Relaxed structures: amorphous La38Ti33Zr29 oxide

A learned potential made each cell by melting and quenching, and DFT then relaxed it at 0 K.

A cell of the glass, with its volume free (La14O65Ti12Zr10), relaxed in r2SCAN+rVV10:
101
Lattice="11.2961 0 0 0 11.2961 0 0 0 11.2961" pbc="T T T"
O 0.039 6.137 0.202
O 3.948 0.194 0.262
Zr 5.67 1.404 0.381
O 1.865 2.689 0.448
O 9.46 4.003 0.445
Zr 9.25 6.154 0.449
O 0.826 9.675 0.676
Zr 3.479 3.813 0.761
Zr 4.532 9.601 0.764
O 7.645 2.003 0.92
Zr 7.744 9.413 0.899
O 9.174 8.017 1.229
O 5.451 3.356 1.32
O 7.468 5.44 1.267
O 6.282 10.84 1.286
O 6.07 8.233 1.508
La 1.497 7.695 1.59
Ti 7.882 3.681 1.657
O 2.332 5.273 1.702
La 1.579 0.272 1.765
La 0.254 4.086 1.796
O 10.305 0.589 1.879
O 3.24 9.71 2.237
O 5.493 1.252 2.744
O 3.435 3.288 2.94
O 9.463 3.481 2.939
O 3.827 7.034 2.858
O 8.069 9.885 2.877
O 11.008 6.357 2.976
Zr 5.917 6.886 3.036
O 0.622 2.096 3.12
Ti 6.953 0.089 3.281
Ti 10.102 1.539 3.288
Ti 5.289 2.974 3.298
O 7.091 3.635 3.4
O 0.504 9.162 3.601
Zr 3.038 5.307 3.682
O 7.814 6.424 3.706
La 9.496 8.075 3.686
O 8.303 1.141 3.891
O 5.097 5.071 3.97
O 1.068 4.407 4.113
O 1.983 11.27 4.306
La 3.314 8.936 4.433
Zr 8.568 4.703 4.577
O 1.914 6.854 4.621
O 5.631 8.067 4.568
O 10.708 0.54 4.901
Ti 0.351 5.89 4.851
O 6.484 10.985 4.938
Ti 0.53 10.298 4.976
O 5.132 2.563 5.138
La 1.742 2.234 5.172
O 9.868 6.221 5.349
O 9.842 3.413 5.621
O 3.094 4.224 5.659
O 10.012 9.367 5.752
Zr 5.202 4.48 6.041
La 8.636 0.043 6.077
O 7.228 4.778 6.079
O 4.253 10.029 6.251
O 1.586 9.559 6.353
O 0.778 5.461 6.715
O 4.273 6.184 6.7
La 5.284 0.89 6.829
La 5.795 8.32 6.891
O 0.583 2.08 7.23
Ti 2.534 5.27 7.212
Ti 10.247 2.825 7.268
O 8.062 7.577 7.296
Ti 9.602 8.518 7.388
O 3.161 0.713 7.467
O 6.722 10.478 7.622
O 8.931 1.637 7.738
Ti 2.825 10.099 7.652
O 5.246 3.428 7.782
La 7.88 5.369 8.332
O 9.126 10.029 8.271
O 2.37 3.997 8.424
O 10.958 8.013 8.427
O 4.013 8.81 8.482
O 9.982 4.012 8.646
O 2.353 6.592 8.675
O 5.71 6.072 8.94
O 1.811 10.561 9.093
La 0.179 5.863 9.173
La 1.969 1.728 9.317
Ti 7.354 10.489 9.387
Ti 5.25 4.083 9.532
Zr 4.004 7.07 9.608
O 6.652 0.814 9.888
O 6.946 3.786 9.92
O 9.098 6.513 9.878
La 11.029 10.05 10.024
O 11.132 1.096 10.115
La 9.041 2.02 10.286
O 6.444 9.27 10.347
O 4.369 2.622 10.406
O 4.027 5.193 10.665
O 8.705 10.585 10.794
O 3.467 8.072 11.255

A cell of the glass, with its volume free (La14O67Ti12Zr11), relaxed in r2SCAN+rVV10:
104
Lattice="11.3104 0 0 0 11.3104 0 0 0 11.3104" pbc="T T T"
O 6.696 2.823 0.004
La 4.809 8.77 0.112
O 10.968 3.195 0.416
O 10.798 9.946 0.438
O 0.904 7.509 0.52
O 4.943 11.077 0.501
O 3.939 2.042 0.745
O 3.755 6.939 0.842
Ti 9.632 4.483 1.07
O 9.819 6.348 1.068
La 10.549 0.918 1.25
O 6.556 7.203 1.235
La 8.526 8.418 1.211
O 6.88 0.853 1.735
O 7.705 4.698 1.664
Ti 7.274 2.695 1.774
O 2.753 0.099 1.87
O 2.007 5.616 2.041
La 2.104 3.167 2.113
O 9.087 2.71 2.209
Zr 4.825 0.865 2.359
O 10.969 4.655 2.397
Zr 0.186 6.623 2.394
O 3.866 8.934 2.394
O 9.037 10.644 2.496
O 4.837 5.404 2.758
Zr 3.546 6.919 2.904
O 5.935 2.792 2.996
Zr 2.176 9.82 3.004
Zr 6.781 5.867 3.122
O 10.253 8.22 3.1
O 1.617 7.862 3.399
O 0.363 10.821 3.386
O 0.58 2.201 3.498
O 7.658 7.584 3.549
O 3.566 2 3.625
Ti 10.124 9.951 3.68
O 5.47 11.14 4.04
La 10.277 3.664 4.328
O 8.229 5.063 4.471
O 11.244 6.069 4.556
O 4.926 7.949 4.602
Zr 4.841 3.196 4.77
O 2.805 10.289 4.773
O 3.013 6.2 4.944
O 5.594 5.067 5.097
La 9.112 7.161 5.201
La 1.582 1.145 5.429
Zr 4.757 9.928 5.366
O 9.489 9.903 5.413
Ti 1.338 6.807 5.545
O 9.952 1.8 5.816
O 6.212 2.414 5.921
Ti 4.842 6.675 5.947
O 3.232 3.04 6.017
La 7.916 0.611 6.261
O 0.759 8.352 6.295
O 0.673 3.248 6.451
O 6.555 6.87 6.717
La 7.188 4.457 6.812
O 6.168 10.384 6.836
O 3.737 11.146 6.911
Ti 2.267 4.168 7.135
O 9.651 4.69 7.074
O 1.299 5.79 7.073
O 3.977 7.932 7.125
O 0.697 10.983 7.142
Ti 10.29 2.962 7.312
Zr 10.461 9.696 7.317
O 4.078 5.295 7.385
O 9.352 7.879 7.412
O 8.428 2.422 7.732
La 2.349 9.456 8.027
O 8.852 10.603 7.987
Ti 4.955 0.004 8.311
La 7.278 8.672 8.461
O 2.2 3.359 8.713
Ti 4.11 6.625 8.728
O 6.67 4.006 9.027
La 10.241 6.332 8.995
O 10.646 2.757 9.09
O 0.102 8.815 9.114
O 4.813 9.804 9.129
O 6.355 1.034 9.188
O 3.633 0.849 9.503
O 5.619 7.308 9.483
O 2.664 7.402 9.549
Zr 8.255 2.731 9.71
La 4.463 3.049 9.922
O 8.382 7.193 10
O 0.589 5.189 10.127
O 4.135 5.324 10.095
Ti 0.816 3.351 10.264
O 8.967 4.445 10.554
La 6.759 5.657 10.828
O 2.296 9.995 10.758
O 8.734 1.141 10.91
Ti 0.699 9.06 10.857
O 7.203 9.67 10.898
Zr 6.853 0.267 11.066
O 1.36 1.439 11.148
O 2.373 3.9 11.239
Zr 2.365 5.956 11.157
Ti 2.912 0.518 11.255

A cell of the glass, with its volume free (La14O67Ti12Zr11), relaxed in r2SCAN+rVV10:
104
Lattice="11.1975 0 0 0 11.1975 0 0 0 11.1975" pbc="T T T"
O 9.81 1.489 0.066
O 6.149 1.741 0.109
La 3.182 3.611 0.103
Ti 0.271 4.842 0.059
O 6.177 4.409 0.608
O 7.519 10.487 0.805
O 1.631 5.731 0.97
O 4.72 10.709 1.082
O 10.391 7.905 1.174
O 1.958 9.645 1.216
Ti 2.805 0.074 1.299
O 3.827 1.91 1.569
O 10.589 4.69 1.74
O 6.319 6.701 1.741
Zr 6.203 8.9 1.667
O 9.993 10.712 1.874
La 10.838 2.016 2.04
Zr 5.776 1.151 2.062
La 8.767 6.353 2.305
O 4.433 8.431 2.302
O 3.552 4.394 2.375
O 1.684 0.869 2.538
O 7.91 1.397 2.594
Zr 5.576 4.864 2.649
Ti 8.291 10.766 2.693
O 7.911 8.62 2.904
Zr 1.106 5.489 2.967
La 0.461 9.136 3.039
O 2.08 7.288 3.12
O 5.702 2.86 3.19
O 6.326 10.597 3.156
O 1.248 3.443 3.339
Zr 3.139 2.531 3.46
O 7.456 4.831 3.512
O 10.734 6.696 3.574
O 4.233 0.711 3.73
O 4.897 6.147 4.124
Zr 3.691 7.985 4.084
O 10.035 2.004 4.395
O 8.738 10.707 4.435
La 7.742 2.816 4.562
O 2.54 9.558 4.744
O 0.145 10.704 4.826
O 3.964 3.656 5.024
Ti 5.15 10.964 4.962
O 1.127 5.458 5.126
O 5.341 9.104 5.226
O 2.262 1.846 5.36
Ti 10.77 6.452 5.523
La 7.85 8.786 5.461
Ti 9.964 0.488 5.592
O 10.078 8.18 5.572
O 6.412 0.862 5.733
La 0.413 3.271 5.717
Ti 4.169 5.348 5.684
O 9.575 5.12 5.784
Zr 1.826 11.156 5.937
O 3.418 7.038 5.955
O 3.974 11.182 6.422
O 8.78 1.964 6.682
O 0.075 1.018 6.818
O 5.473 4.976 6.857
O 8.993 10.483 6.86
La 4.077 2.399 7.176
O 2.921 4.697 7.332
O 0.098 6.683 7.397
La 3.873 8.851 7.384
Zr 7.582 0.664 7.588
O 1.645 9.92 7.59
O 8.282 7.585 7.747
O 0.14 4.066 7.943
La 10.668 9.002 7.9
La 8.955 5.266 8.145
O 6.529 9.892 8.122
Ti 1.451 5.53 8.16
O 2.313 1.258 8.277
O 5.595 7.446 8.279
O 6.001 1.655 8.532
O 2.882 6.993 8.612
Zr 4.528 5.68 8.677
Ti 7.065 8.338 8.913
La 10.549 2.068 9.128
O 8.418 3.278 9.225
Ti 1.932 11.034 9.304
O 8.368 0.404 9.399
O 4.545 3.661 9.36
O 6.638 5.305 9.396
O 3.401 9.841 9.593
O 0.061 10.922 9.661
O 1.776 5.085 9.851
O 0.4 7.986 9.921
O 9.028 8.945 9.885
Zr 6.558 3.212 9.973
O 10.29 5.662 10.118
La 5.519 10.978 10.155
O 4.463 6.197 10.706
Ti 9.992 7.532 10.708
O 6.233 8.425 10.73
O 2.458 0.806 10.873
La 2.55 7.723 10.984
Zr 9.353 10.786 10.987
O 0.724 3.105 11.148
Ti 6.372 6.204 11.101
O 8.211 6.655 11.12

A cell of the glass, with its volume free (La14O65Ti12Zr10), relaxed in r2SCAN+rVV10:
101
Lattice="11.1362 0 0 0 11.1362 0 0 0 11.1362" pbc="T T T"
O 4.864 9.671 0.002
O 9.326 0.183 0.086
O 0.848 1.301 0.062
O 7.537 9.289 0.088
La 10.278 2.871 0.153
La 7.613 6.494 0.21
La 2.834 8.607 0.285
O 0.439 9.653 0.298
O 9.746 7.49 0.405
Ti 9.381 9.388 0.401
O 1.607 6.414 0.489
O 3.644 1.616 0.644
La 5.467 3.177 0.626
O 6.609 1.015 0.705
O 3.34 4.499 1.12
O 6.718 4.895 1.717
O 4.406 7.188 1.794
La 5.756 10.384 1.973
O 9.942 4.483 2.068
O 9.679 9.369 2.234
O 3.116 10.574 2.2
La 0.363 10.961 2.223
Zr 2.784 6.088 2.267
O 9.957 1.661 2.544
O 1.84 8.022 2.47
Ti 3.202 1.285 2.631
La 10.772 7.043 2.573
O 8.251 6.658 2.736
O 1.552 1.917 2.781
Ti 8.346 4.778 2.791
O 4.608 2.423 3.009
O 7.632 11.089 3.232
O 7.563 3.046 3.272
O 1.235 5.231 3.39
Ti 8.438 1.499 3.523
O 5.956 8.789 3.65
La 5.832 6.491 3.67
La 0.117 3.188 4.155
O 3.622 6.137 4.151
La 3.007 9.119 4.244
La 8.23 9.154 4.381
O 3.352 0.733 4.548
O 0.641 10.025 4.471
O 8.803 4.81 4.62
O 10.057 7.648 4.788
Zr 4.463 2.505 5.108
O 5.673 4.216 5.117
O 1.406 7.53 5.141
O 9.155 1.915 5.202
O 6.395 1.661 5.309
Zr 2.077 5.612 5.338
Zr 7.448 3.457 5.586
O 2.686 3.595 5.596
O 7.442 7.279 5.719
O 0.071 4.975 5.761
Ti 0.192 8.826 5.782
O 4.168 8.169 6.026
Zr 9.455 6.119 6.248
O 0.454 1.885 6.308
O 6.638 10.078 6.303
O 9.669 10.13 6.259
Zr 6.029 8.178 6.838
O 1.835 9.313 6.816
La 2.288 0.505 6.968
O 4.517 1.392 6.998
O 7.864 4.91 6.996
Zr 6.378 0.701 7.224
Zr 9.837 1.181 7.188
O 10.202 7.85 7.321
O 7.73 2.331 7.419
O 2.125 6.023 7.379
O 5.076 6.396 7.597
La 0.995 3.766 7.787
Zr 3.01 7.79 7.801
Ti 9.059 9.368 7.968
O 10.07 5.289 8.054
O 0.142 11.131 8.238
O 8.561 0.018 8.39
O 7.474 8.542 8.397
O 4.682 8.975 8.456
O 10.125 2.653 8.585
O 2.339 2.07 8.785
Zr 8.445 4.039 8.773
O 1.482 8.39 9.226
O 6.261 0 9.272
Ti 5.14 5.814 9.261
O 9.983 9.137 9.57
Ti 0.642 10.016 9.594
O 6.709 4.854 9.691
O 3.373 6.652 9.729
La 10.953 6.668 9.698
O 4.152 4.242 9.818
Ti 5.948 9.252 9.804
O 2.445 10.682 9.802
O 1.065 4.348 10.097
O 5.846 7.312 10.159
O 8.033 2.463 10.252
Ti 7.719 0.694 10.433
Ti 2.441 1.276 10.4
O 9.274 4.93 10.457
Ti 2.657 5.062 10.629

A cell of the glass, with its volume free (La14O65Ti12Zr10), relaxed in r2SCAN+rVV10:
101
Lattice="11.1906 0 0 0 11.1906 0 0 0 11.1906" pbc="T T T"
O 5.246 3.526 0.123
O 1.772 6.899 0.057
O 11.005 8.861 0.15
La 11.164 2.525 0.171
O 2.399 3.128 0.174
O 4.64 7.238 0.333
O 1.266 0.115 0.362
O 8.178 9.269 0.371
O 9.714 0.739 0.926
O 0.641 4.891 0.997
Ti 8.275 4.912 1.228
O 9.347 6.408 1.186
O 9.362 3.479 1.283
O 6.418 5.629 1.385
O 5.602 10.586 1.38
La 3.275 0.357 1.543
O 2.785 9.017 1.525
Zr 0.109 6.991 1.553
La 6.531 8.139 1.686
Zr 11.105 10.64 1.703
O 7.266 1.506 1.814
Ti 3.453 7.189 1.792
O 3.603 5.068 1.902
Zr 5.281 3.934 2.338
O 0.235 2.256 2.491
Zr 9.054 2 2.742
O 10.894 8.704 2.665
O 4.698 2.017 2.804
O 1.808 6.835 2.768
O 7.564 4.042 2.882
Zr 6.132 0.349 3.077
La 1.498 4.24 3.102
O 4.537 7.725 3.104
O 1.451 10.951 3.065
O 9.848 0.088 3.347
O 6.954 9.738 3.575
O 10.86 5.953 3.679
O 7.532 7.144 3.748
O 4.2 10.943 3.964
La 2.037 8.896 4.098
La 9.164 9.139 4.139
O 5.306 4.549 4.233
O 7.606 1.209 4.299
O 2.404 2.423 4.311
O 9.876 2.8 4.536
Zr 7.255 5.314 4.521
La 0.353 1.009 4.781
Ti 3.63 1.257 4.896
La 5.728 8.554 5.316
O 0.006 9.84 5.327
Ti 10.683 6.295 5.418
O 8.987 5.407 5.681
O 3.55 8.47 5.844
O 4.994 1.923 5.904
O 0.89 7.466 5.945
O 7.403 3.506 5.963
O 6.234 6.183 6.104
O 9.525 7.799 6.109
Zr 7.14 1.427 6.2
O 2.548 0.564 6.27
Zr 9.651 3.541 6.349
O 6.273 10.84 6.436
O 0.108 4.912 6.497
La 5.079 4.154 6.698
O 0.53 2.508 6.823
O 2.783 4.809 6.774
O 9.07 1.507 7.015
Zr 10.967 8.895 7.138
La 2.776 7.133 7.437
Ti 1.53 3.871 7.648
O 6.476 8.337 7.607
O 11.163 10.981 7.608
La 7.978 6.523 7.826
Ti 1.487 0.889 7.928
La 4.675 0.34 8.119
O 8.899 4.229 8.211
O 6.386 2.158 8.286
O 2.82 2.574 8.406
O 1.161 8.369 8.453
Ti 9.84 0.932 8.633
O 6.218 4.84 8.686
O 9.579 8.058 8.777
O 2.485 10.998 8.857
O 3.998 8.41 8.994
Ti 7.58 3.452 9.133
O 0.216 1.669 9.194
Ti 5.791 8.549 9.223
O 1.056 4.707 9.267
O 9.287 10.624 9.53
O 6.053 10.292 9.56
O 8.737 2.015 9.735
O 3.666 5.022 9.914
O 6.799 7.196 10.024
Ti 3.8 2.881 10.275
Ti 9.471 8.986 10.334
La 2.137 9.197 10.41
O 4.247 1.18 10.47
Zr 5.608 5.536 10.635
O 7.666 4.499 10.692
Ti 1.972 5.131 10.81
La 7.395 0.366 11.044
